Relaxed surfaces of Tb2OSeF2 (P63/m)

Miller indices refer to the conventional cell with roughly a = 13.4 Å, c = 3.7 Å. A slab's termination, or an adsorbate's site, needn't be the most stable one. Unless it was free, the lattice is the bulk crystal's, which may come from another functional.

A (31-41) slab (60 F, 30 O, 30 Se and 60 Tb atoms), relaxed in r2SCAN with the first 90 atoms held:
180
Lattice="13.8829 0 0 3.4154 17.116 0 0 0 29.9461" pbc="T T F"
O 2.113 9.931 12.039
O 9.28 7.286 12.141
O 5.653 0.562 12.221
Se 3.705 5.11 12.205
Tb 13.921 9.04 12.151
F 10.173 4.752 12.398
Tb 7.029 16.712 12.429
F 11.107 2.368 12.511
F 3.002 12.424 12.563
F 3.368 1.929 12.658
Tb 5.614 2.789 12.651
Tb 5.318 13.101 12.783
Se 9.115 14.533 12.795
Tb 15.335 14.168 12.893
Tb 8.738 11.528 13.039
Se 5.159 10.086 13.129
F 3.698 14.833 13.098
F 15.057 16.537 13.069
F 1.234 3.231 13.229
F 12.593 4.936 13.2
Se 11.132 9.682 13.168
Tb 7.552 8.24 13.258
Tb 14.838 5.6 13.405
Se 7.175 5.236 13.503
Tb 10.973 6.667 13.515
F 9.508 0.724 13.639
Tb 10.677 16.98 13.647
F 13.288 7.344 13.735
F 1.769 0.285 13.787
Tb 9.262 3.056 13.869
F 6.118 15.016 13.9
O 7.223 2.09 14.077
Tb 2.369 10.729 14.147
Se 12.586 14.659 14.093
O 7.011 12.483 14.156
O 14.177 9.838 14.259
O 14.989 12.583 14.475
Se 2.697 7.762 14.642
O 8.273 9.938 14.578
Tb 12.914 11.692 14.588
O 4.645 3.215 14.657
F 9.165 7.405 14.835
Tb 2.606 2.249 14.866
F 10.099 5.02 14.947
F 15.878 15.076 14.999
F 2.36 4.581 15.095
Tb 4.606 5.441 15.087
Se 4.693 0.069 15.231
Tb 4.311 15.754 15.219
Tb 14.328 16.821 15.33
F 13.158 0.369 15.535
F 10.634 2.074 15.505
Tb 7.731 14.181 15.476
F 11.585 7.588 15.636
Se 10.125 12.335 15.605
Se 4.151 12.738 15.566
F 14.11 5.884 15.665
Tb 6.545 10.893 15.695
Tb 13.831 8.253 15.841
Se 6.168 7.888 15.939
Tb 9.965 9.32 15.951
Tb 6.254 2.516 16.083
F 8.5 3.376 16.076
F 0.761 2.937 16.223
F 12.281 9.997 16.171
F 1.695 0.552 16.336
Tb 8.254 5.708 16.305
Se 8.163 0.195 16.529
O 6.215 4.742 16.513
Tb 15.245 13.381 16.583
O 6.003 15.135 16.593
O 13.17 12.49 16.695
O 13.981 15.236 16.912
O 7.265 12.591 17.014
Tb 11.907 14.345 17.024
O 3.638 5.867 17.093
Se 15.573 10.415 17.078
Tb 1.599 4.901 17.302
F 8.158 10.057 17.271
F 11.455 0.613 17.435
F 9.092 7.672 17.383
F 15.236 7.234 17.531
Tb 3.599 8.094 17.524
Tb 13.771 1.29 17.655
Se 3.685 2.722 17.667
Tb 9.905 2.357 17.766
F 9.626 4.726 17.942
Tb 6.724 16.833 17.912
F 12.151 3.022 17.971
Se 3.144 15.391 18.002
F 4.718 7.232 7.591
Se 7.008 4.974 8.206
Tb 7.118 7.691 8.235
Tb 3.424 8.919 8.342
F 5.642 9.581 8.252
F 3.127 11.147 8.424
Se 14.545 9.178 9.035
F 8.055 9.71 9.01
F 7.008 12.454 9.059
Tb 4.339 5.336 9.327
O 8.908 7.317 9.338
O 2.225 4.573 9.368
O 3.097 7.235 9.689
Se 4.757 2.521 9.796
Tb 14.937 6.393 9.827
O 10.127 15.134 9.752
Tb 8.201 14.005 10.121
Tb 6.456 0.157 10.245
F 4.072 9.74 10.277
Tb 6.396 10.623 10.254
F 7.826 16.287 10.255
Se 11.941 6.583 10.431
Se 10.144 11.934 10.388
F 13.546 2.506 10.496
Tb 2.394 11.581 10.491
Tb 9.67 8.946 10.58
Se 8.66 2.548 10.71
Tb 8.539 5.683 10.681
F 4.701 12.188 10.705
Se 6.09 7.397 10.799
F 16.068 13.786 10.751
Tb 2.056 2.875 10.869
F 2.126 0.651 10.999
F 13.782 15.31 10.963
Tb 11.599 14.293 11.154
Tb 12.145 3.937 11.322
F 14.307 4.689 11.351
F 6.239 14.698 11.39
Tb 10.136 0.284 11.574
Se 13.581 12.073 11.609
F 7.143 12.351 11.56
O 11.574 16.612 11.597
O 8.006 9.819 11.716
Tb 3.389 8.084 11.794
O 15.139 7.184 11.858
F 10.584 10.228 18.064
Tb 5.498 13.547 18.125
Se 9.177 14.993 18.05
F 13.123 8.55 18.159
Se 5.1 10.49 18.332
Tb 12.832 10.912 18.356
Tb 8.923 11.948 18.354
Tb 5.304 5.075 18.47
F 7.386 6.156 18.51
F 11.221 12.679 18.472
Tb 7.181 8.369 18.667
F 0.84 3.128 18.811
F 13.897 5.705 18.765
Tb 14.177 16.012 18.928
O 1.531 0.569 18.99
Se 7.163 2.807 18.952
O 5.175 7.326 18.999
O 12.149 15.183 19.193
O 9.623 0.7 19.326
Tb 7.46 0.053 19.353
O 6.297 15.184 19.39
Tb 14.604 7.559 19.619
O 2.669 8.499 19.568
F 7.107 12.687 19.596
F 8.009 10.286 19.774
Se 14.445 13.071 19.755
Tb 2.615 10.799 20
F 14.314 9.757 20.162
Tb 2.278 2.198 20.349
F 11.918 11.292 20.385
F 9.508 12.746 20.428
Se 4.701 0.438 20.516
Tb 11.611 13.509 20.485
Se 2.752 5.417 20.586
Tb 4.79 16.145 20.727
Se 4.084 13.121 20.751
Tb 7.885 14.574 20.847
Tb 4.305 7.884 20.874
F 6.48 8.638 20.927
Tb 6.065 11.111 21.024
O 4.13 9.979 21.395
F 10.24 15.022 21.356
O 1.271 0.941 21.608
F 7.272 12.596 22.09
F 6.292 15.288 22.12

A (10-11) slab (24 F, 12 O, 12 Se and 24 Tb atoms), relaxed in RPBE with the first 32 atoms held:
72
Lattice="13.6795 0 0 6.8397 12.4411 0 0 0 23.6775" pbc="T T F"
F 13.648 4.411 10.171
Tb 6.247 3.342 10.514
Tb 11.156 9.395 10.567
Tb 10.072 2.655 10.734
F 3.877 2.77 10.697
O 17.79 9.065 10.673
Se 7.354 8.385 10.891
Tb 15.61 8.418 10.881
O 7.926 1.868 10.986
O 10.655 7.274 11.248
F 11.53 0.814 11.324
F 2.181 0.866 11.308
F 14.945 6.178 11.599
Se 4.751 5.788 11.724
Tb 12.444 5.897 11.689
Se 12.105 12.142 11.681
Se 8.415 4.939 11.996
Tb 8.076 11.185 11.988
Se 15.769 11.294 11.953
F 19.253 10.904 12.078
F 2.149 3.827 12.353
F 11.499 3.775 12.37
O 9.864 9.808 12.43
O 5.753 2.773 12.691
Tb 4.909 8.664 12.797
Se 13.165 8.697 12.786
Tb 3.607 1.986 12.943
F 9.802 1.871 12.98
O 16.408 8.016 13.004
Tb 9.363 7.686 13.11
Tb 7.432 1.299 13.164
F 13.711 0.23 13.507
F 9.326 11.999 7.794
F 6.169 9.023 7.926
Se 15.799 10.495 8.386
Se 6.873 5.289 8.461
Tb 8.115 10.018 8.486
F 2.465 2.867 8.648
O 9.699 8.631 8.805
O 5.705 1.44 9.07
F 9.815 1.124 9.19
Tb 3.571 0.989 9.266
Tb 4.971 7.397 9.266
O 16.62 6.636 9.374
Se 13.16 7.724 9.379
Tb 7.469 0.154 9.639
F 10.523 4.557 9.647
Tb 9.277 6.605 9.572
F 6.622 11.411 9.622
Tb 15.843 4.734 10.039
Tb 17.931 11.205 10.037
F 9.441 11.065 10.089
Tb 16.267 5.876 13.641
F 11.078 6.017 13.589
Tb 18.356 12.348 13.639
F 3.156 0.084 14.031
Tb 6.21 4.487 14.038
F 13.897 5.671 14.056
Tb 11.242 10.477 14.106
Se 7.359 9.358 14.298
O 17.579 10.446 14.303
Tb 10.109 3.651 14.411
Tb 15.548 9.684 14.411
F 3.864 3.517 14.487
O 7.974 3.201 14.607
O 10.82 8.451 14.873
F 11.215 1.774 15.03
Tb 12.405 7.064 15.191
Se 13.646 11.793 15.217
Se 4.721 6.587 15.291
F 14.35 8.059 15.752
F 11.194 5.082 15.883

A (10-11) slab with H added as an adsorbate (24 F, 1 H, 12 O, 12 Se and 24 Tb atoms, net moment 1 μB), relaxed in RPBE with the first 43 atoms held:
73
Lattice="13.6795 0 0 6.8397 12.4411 0 0 0 23.6775" pbc="T T F"
F 9.326 11.999 6.544
F 6.169 9.023 6.676
Se 15.799 10.495 7.136
Se 6.873 5.289 7.211
Tb 8.115 10.018 7.236
F 2.465 2.867 7.398
O 9.699 8.631 7.555
O 5.705 1.44 7.82
F 9.815 1.124 7.94
Tb 3.571 0.989 8.016
Tb 4.971 7.397 8.016
O 16.62 6.636 8.124
Se 13.16 7.724 8.129
Tb 9.277 6.605 8.322
Tb 7.469 0.154 8.389
F 10.523 4.557 8.397
F 6.622 11.411 8.372
Tb 15.843 4.734 8.789
F 9.441 11.065 8.839
Tb 17.931 11.205 8.787
F 13.648 4.411 8.921
Tb 6.247 3.342 9.264
Tb 11.156 9.395 9.317
F 3.877 2.77 9.447
O 17.79 9.065 9.423
Tb 10.072 2.655 9.484
Se 7.354 8.385 9.641
Tb 15.61 8.418 9.631
O 7.926 1.868 9.736
O 10.655 7.274 9.998
F 11.53 0.814 10.074
F 2.181 0.866 10.058
F 14.945 6.178 10.349
Tb 12.444 5.897 10.439
Se 12.105 12.142 10.431
Se 4.751 5.788 10.474
Se 8.415 4.939 10.746
Tb 8.076 11.185 10.738
Se 15.769 11.294 10.703
F 19.253 10.904 10.828
F 2.149 3.827 11.103
F 11.499 3.775 11.12
O 9.864 9.808 11.18
Se 13.168 8.673 11.519
O 5.758 2.772 11.647
F 9.762 1.841 11.701
Tb 3.594 2.101 11.692
Tb 4.894 8.794 11.831
O 16.36 8.052 11.895
F 13.7 0.291 12.038
Tb 7.476 1.357 12.048
Tb 9.361 7.734 12.04
Tb 11.502 0.032 12.336
F 11.187 6.033 12.343
Tb 16.321 5.812 12.444
F 3.18 0.146 12.77
Tb 6.551 4.631 12.843
Tb 11.239 10.554 12.838
F 14.023 5.731 12.926
O 17.604 10.493 13.062
Tb 10.063 3.863 13.183
Se 7.429 9.541 13.153
Tb 15.52 9.717 13.179
F 3.456 3.642 13.267
O 8.029 3.082 13.422
H 8.619 5.758 13.484
O 10.86 8.504 13.622
F 11.258 1.857 13.702
Se 4.845 6.655 14.03
Tb 12.445 7.082 13.994
Se 13.619 11.784 14.011
F 14.325 8.178 14.564
F 11.391 5.149 14.681

A (10-11) slab with H added as an adsorbate (24 F, 1 H, 12 O, 12 Se and 24 Tb atoms, net moment 1 μB), relaxed in RPBE with the first 43 atoms held:
73
Lattice="13.6795 0 0 6.8397 12.4411 0 0 0 23.6775" pbc="T T F"
F 9.326 11.999 6.544
F 6.169 9.023 6.676
Se 15.799 10.495 7.136
Se 6.873 5.289 7.211
Tb 8.115 10.018 7.236
F 2.465 2.867 7.398
O 9.699 8.631 7.555
O 5.705 1.44 7.82
F 9.815 1.124 7.94
Tb 3.571 0.989 8.016
Tb 4.971 7.397 8.016
O 16.62 6.636 8.124
Se 13.16 7.724 8.129
Tb 9.277 6.605 8.322
Tb 7.469 0.154 8.389
F 10.523 4.557 8.397
F 6.622 11.411 8.372
Tb 15.843 4.734 8.789
F 9.441 11.065 8.839
Tb 17.931 11.205 8.787
F 13.648 4.411 8.921
Tb 6.247 3.342 9.264
Tb 11.156 9.395 9.317
F 3.877 2.77 9.447
O 17.79 9.065 9.423
Tb 10.072 2.655 9.484
Se 7.354 8.385 9.641
Tb 15.61 8.418 9.631
O 7.926 1.868 9.736
O 10.655 7.274 9.998
F 11.53 0.814 10.074
F 2.181 0.866 10.058
F 14.945 6.178 10.349
Tb 12.444 5.897 10.439
Se 12.105 12.142 10.431
Se 4.751 5.788 10.474
Se 8.415 4.939 10.746
Tb 8.076 11.185 10.738
Se 15.769 11.294 10.703
F 19.253 10.904 10.828
F 2.149 3.827 11.103
F 11.499 3.775 11.12
O 9.864 9.808 11.18
O 5.741 2.751 11.616
Se 13.157 8.664 11.597
F 9.791 1.817 11.725
Tb 3.583 2.084 11.673
Tb 5.014 8.589 11.657
O 16.392 8.083 11.893
F 13.712 0.405 11.97
Tb 7.467 1.355 12.04
Tb 9.326 7.787 12.003
Tb 11.57 0.151 12.272
F 11.139 6.044 12.353
Tb 16.309 5.824 12.452
F 3.169 0.149 12.78
Tb 6.441 4.605 12.821
Tb 11.235 10.555 12.848
F 14.023 5.742 12.974
Tb 10.069 3.848 13.146
Se 7.327 9.625 13.13
F 3.537 3.671 13.233
Tb 15.383 9.651 13.178
O 17.61 10.615 13.312
O 8.02 3.116 13.401
O 10.807 8.519 13.648
F 11.358 1.888 13.675
Se 4.818 6.693 14.023
Tb 12.379 7.093 14
H 18.209 10.329 14.03
Se 13.621 11.794 14.024
F 14.292 8.192 14.602
F 11.312 5.136 14.675

A (10-11) slab with H added as an adsorbate (24 F, 1 H, 12 O, 12 Se and 24 Tb atoms, net moment 1 μB), relaxed in RPBE with the first 43 atoms held:
73
Lattice="13.6795 0 0 6.8397 12.4411 0 0 0 23.6775" pbc="T T F"
F 9.326 11.999 6.544
F 6.169 9.023 6.676
Se 15.799 10.495 7.136
Se 6.873 5.289 7.211
Tb 8.115 10.018 7.236
F 2.465 2.867 7.398
O 9.699 8.631 7.555
O 5.705 1.44 7.82
F 9.815 1.124 7.94
Tb 3.571 0.989 8.016
Tb 4.971 7.397 8.016
O 16.62 6.636 8.124
Se 13.16 7.724 8.129
Tb 9.277 6.605 8.322
Tb 7.469 0.154 8.389
F 10.523 4.557 8.397
F 6.622 11.411 8.372
Tb 15.843 4.734 8.789
F 9.441 11.065 8.839
Tb 17.931 11.205 8.787
F 13.648 4.411 8.921
Tb 6.247 3.342 9.264
Tb 11.156 9.395 9.317
F 3.877 2.77 9.447
O 17.79 9.065 9.423
Tb 10.072 2.655 9.484
Se 7.354 8.385 9.641
Tb 15.61 8.418 9.631
O 7.926 1.868 9.736
O 10.655 7.274 9.998
F 11.53 0.814 10.074
F 2.181 0.866 10.058
F 14.945 6.178 10.349
Tb 12.444 5.897 10.439
Se 12.105 12.142 10.431
Se 4.751 5.788 10.474
Se 8.415 4.939 10.746
Tb 8.076 11.185 10.738
Se 15.769 11.294 10.703
F 19.253 10.904 10.828
F 2.149 3.827 11.103
F 11.499 3.775 11.12
O 9.864 9.808 11.18
O 5.773 2.73 11.607
Se 13.168 8.682 11.6
F 9.711 1.886 11.737
Tb 3.593 2.084 11.661
Tb 7.435 1.233 11.926
O 16.365 8.058 11.907
Tb 4.937 8.794 11.855
F 13.7 0.332 12.016
Tb 9.317 7.804 12.006
Tb 18.368 12.433 12.338
Tb 16.297 5.863 12.434
F 11.143 6.02 12.363
Tb 6.296 4.685 12.739
F 3.199 0.174 12.791
F 14.012 5.722 12.936
Tb 11.228 10.545 12.855
Tb 10.233 3.87 13.116
O 17.6 10.496 13.069
F 3.671 3.699 13.202
Se 7.423 9.625 13.163
Tb 15.518 9.722 13.192
O 7.996 3.026 13.58
F 11.272 1.881 13.696
O 10.832 8.514 13.652
Tb 12.449 7.136 13.978
Se 13.637 11.84 14.036
Se 4.804 6.67 14.058
H 7.842 2.669 14.473
F 11.432 5.053 14.634
F 14.329 8.188 14.611

A (10-11) slab with H added as an adsorbate (24 F, 1 H, 12 O, 12 Se and 24 Tb atoms, net moment 1 μB), relaxed in RPBE with the first 43 atoms held:
73
Lattice="13.6795 0 0 6.8397 12.4411 0 0 0 23.6775" pbc="T T F"
F 9.326 11.999 6.544
F 6.169 9.023 6.676
Se 15.799 10.495 7.136
Se 6.873 5.289 7.211
Tb 8.115 10.018 7.236
F 2.465 2.867 7.398
O 9.699 8.631 7.555
O 5.705 1.44 7.82
F 9.815 1.124 7.94
Tb 3.571 0.989 8.016
Tb 4.971 7.397 8.016
O 16.62 6.636 8.124
Se 13.16 7.724 8.129
Tb 9.277 6.605 8.322
Tb 7.469 0.154 8.389
F 10.523 4.557 8.397
F 6.622 11.411 8.372
Tb 15.843 4.734 8.789
F 9.441 11.065 8.839
Tb 17.931 11.205 8.787
F 13.648 4.411 8.921
Tb 6.247 3.342 9.264
Tb 11.156 9.395 9.317
F 3.877 2.77 9.447
O 17.79 9.065 9.423
Tb 10.072 2.655 9.484
Se 7.354 8.385 9.641
Tb 15.61 8.418 9.631
O 7.926 1.868 9.736
O 10.655 7.274 9.998
F 11.53 0.814 10.074
F 2.181 0.866 10.058
F 14.945 6.178 10.349
Tb 12.444 5.897 10.439
Se 12.105 12.142 10.431
Se 4.751 5.788 10.474
Se 8.415 4.939 10.746
Tb 8.076 11.185 10.738
Se 15.769 11.294 10.703
F 19.253 10.904 10.828
F 2.149 3.827 11.103
F 11.499 3.775 11.12
O 9.864 9.808 11.18
O 5.756 2.73 11.64
Se 13.204 8.661 11.589
F 9.784 1.816 11.714
Tb 3.599 2.065 11.675
Tb 4.897 8.856 11.682
Tb 7.488 1.311 12.029
Tb 9.349 7.765 12
O 16.446 7.99 11.995
F 13.71 0.254 12.06
Tb 11.495 0.014 12.348
Tb 16.265 5.783 12.408
F 11.153 6.041 12.352
F 3.18 0.132 12.774
Tb 6.528 4.528 12.829
Tb 11.289 10.537 12.837
F 14.013 5.688 12.903
O 17.594 10.489 13.051
F 3.5 3.666 13.238
Tb 10.124 3.797 13.153
Se 7.295 9.378 13.168
Tb 15.509 9.713 13.199
O 8.046 3.068 13.399
O 10.85 8.518 13.642
F 11.279 1.822 13.727
Tb 12.426 7.095 13.987
Se 13.646 11.795 14.04
H 5.368 7.465 14.387
Se 4.672 6.157 14.56
F 14.341 8.139 14.593
F 11.384 5.099 14.651

A (10-11) slab with H added as an adsorbate (24 F, 1 H, 12 O, 12 Se and 24 Tb atoms, net moment 1 μB), relaxed in RPBE with the first 43 atoms held:
73
Lattice="13.6795 0 0 6.8397 12.4411 0 0 0 23.6775" pbc="T T F"
F 9.326 11.999 6.544
F 6.169 9.023 6.676
Se 15.799 10.495 7.136
Se 6.873 5.289 7.211
Tb 8.115 10.018 7.236
F 2.465 2.867 7.398
O 9.699 8.631 7.555
O 5.705 1.44 7.82
F 9.815 1.124 7.94
Tb 3.571 0.989 8.016
Tb 4.971 7.397 8.016
O 16.62 6.636 8.124
Se 13.16 7.724 8.129
Tb 9.277 6.605 8.322
Tb 7.469 0.154 8.389
F 10.523 4.557 8.397
F 6.622 11.411 8.372
Tb 15.843 4.734 8.789
F 9.441 11.065 8.839
Tb 17.931 11.205 8.787
F 13.648 4.411 8.921
Tb 6.247 3.342 9.264
Tb 11.156 9.395 9.317
F 3.877 2.77 9.447
O 17.79 9.065 9.423
Tb 10.072 2.655 9.484
Se 7.354 8.385 9.641
Tb 15.61 8.418 9.631
O 7.926 1.868 9.736
O 10.655 7.274 9.998
F 11.53 0.814 10.074
F 2.181 0.866 10.058
F 14.945 6.178 10.349
Tb 12.444 5.897 10.439
Se 12.105 12.142 10.431
Se 4.751 5.788 10.474
Se 8.415 4.939 10.746
Tb 8.076 11.185 10.738
Se 15.769 11.294 10.703
F 19.253 10.904 10.828
F 2.149 3.827 11.103
F 11.499 3.775 11.12
O 9.864 9.808 11.18
O 5.733 2.758 11.629
Se 13.165 8.661 11.594
F 9.766 1.835 11.712
Tb 3.585 2.079 11.679
Tb 18.458 8.736 11.789
O 16.322 8.045 11.901
Tb 7.467 1.369 12.044
Tb 9.486 7.689 11.959
F 13.701 0.207 12.103
Tb 18.292 12.432 12.317
F 11.168 6.04 12.353
Tb 16.301 5.789 12.453
F 3.151 0.1 12.752
Tb 6.452 4.633 12.804
Tb 11.306 10.542 12.827
F 14.021 5.728 12.974
Se 7.367 9.41 13.109
O 17.584 10.468 13.073
Tb 10.087 3.782 13.165
Tb 15.475 9.725 13.207
F 3.469 3.62 13.259
O 8.019 3.123 13.403
O 10.838 8.512 13.65
F 11.249 1.792 13.721
Se 4.791 6.656 14.04
Tb 12.437 7.092 14.016
Se 13.628 11.826 14.039
H 7.316 9.857 14.514
F 14.3 8.195 14.626
F 11.354 5.117 14.661

A (10-11) slab (24 F, 12 O, 12 Se and 24 Tb atoms), relaxed in RPBE with the first 43 atoms held:
72
Lattice="13.6795 0 0 6.8397 12.4411 0 0 0 23.6775" pbc="T T F"
F 9.326 11.999 6.544
F 6.169 9.023 6.676
Se 15.799 10.495 7.136
Se 6.873 5.289 7.211
Tb 8.115 10.018 7.236
F 2.465 2.867 7.398
O 9.699 8.631 7.555
O 5.705 1.44 7.82
F 9.815 1.124 7.94
Tb 3.571 0.989 8.016
Tb 4.971 7.397 8.016
O 16.62 6.636 8.124
Se 13.16 7.724 8.129
Tb 9.277 6.605 8.322
Tb 7.469 0.154 8.389
F 10.523 4.557 8.397
F 6.622 11.411 8.372
Tb 15.843 4.734 8.789
F 9.441 11.065 8.839
Tb 17.931 11.205 8.787
F 13.648 4.411 8.921
Tb 6.247 3.342 9.264
Tb 11.156 9.395 9.317
F 3.877 2.77 9.447
O 17.79 9.065 9.423
Tb 10.072 2.655 9.484
Se 7.354 8.385 9.641
Tb 15.61 8.418 9.631
O 7.926 1.868 9.736
O 10.655 7.274 9.998
F 11.53 0.814 10.074
F 2.181 0.866 10.058
F 14.945 6.178 10.349
Tb 12.444 5.897 10.439
Se 12.105 12.142 10.431
Se 4.751 5.788 10.474
Se 8.415 4.939 10.746
Tb 8.076 11.185 10.738
Se 15.769 11.294 10.703
F 19.253 10.904 10.828
F 2.149 3.827 11.103
F 11.499 3.775 11.12
O 9.864 9.808 11.18
Tb 3.567 2.039 11.635
O 5.738 2.676 11.562
Se 13.159 8.671 11.598
F 9.766 1.809 11.729
O 16.356 8.04 11.911
Tb 4.934 8.754 11.853
F 13.717 0.3 12.027
Tb 7.481 1.313 12.017
Tb 9.362 7.85 11.951
Tb 18.366 12.386 12.334
Tb 16.305 5.867 12.433
F 11.099 6.047 12.355
F 3.169 0.134 12.772
Tb 6.239 4.479 12.768
F 13.983 5.7 12.933
Tb 11.272 10.556 12.864
Tb 10.135 3.69 13.137
O 17.597 10.463 13.072
F 3.768 3.65 13.179
Se 7.41 9.559 13.158
Tb 15.507 9.711 13.19
O 8.01 3.207 13.374
F 11.283 1.815 13.713
O 10.821 8.525 13.652
Se 4.837 6.635 14.049
Tb 12.405 7.106 13.969
Se 13.635 11.824 14.035
F 11.164 5.091 14.639
F 14.296 8.16 14.59
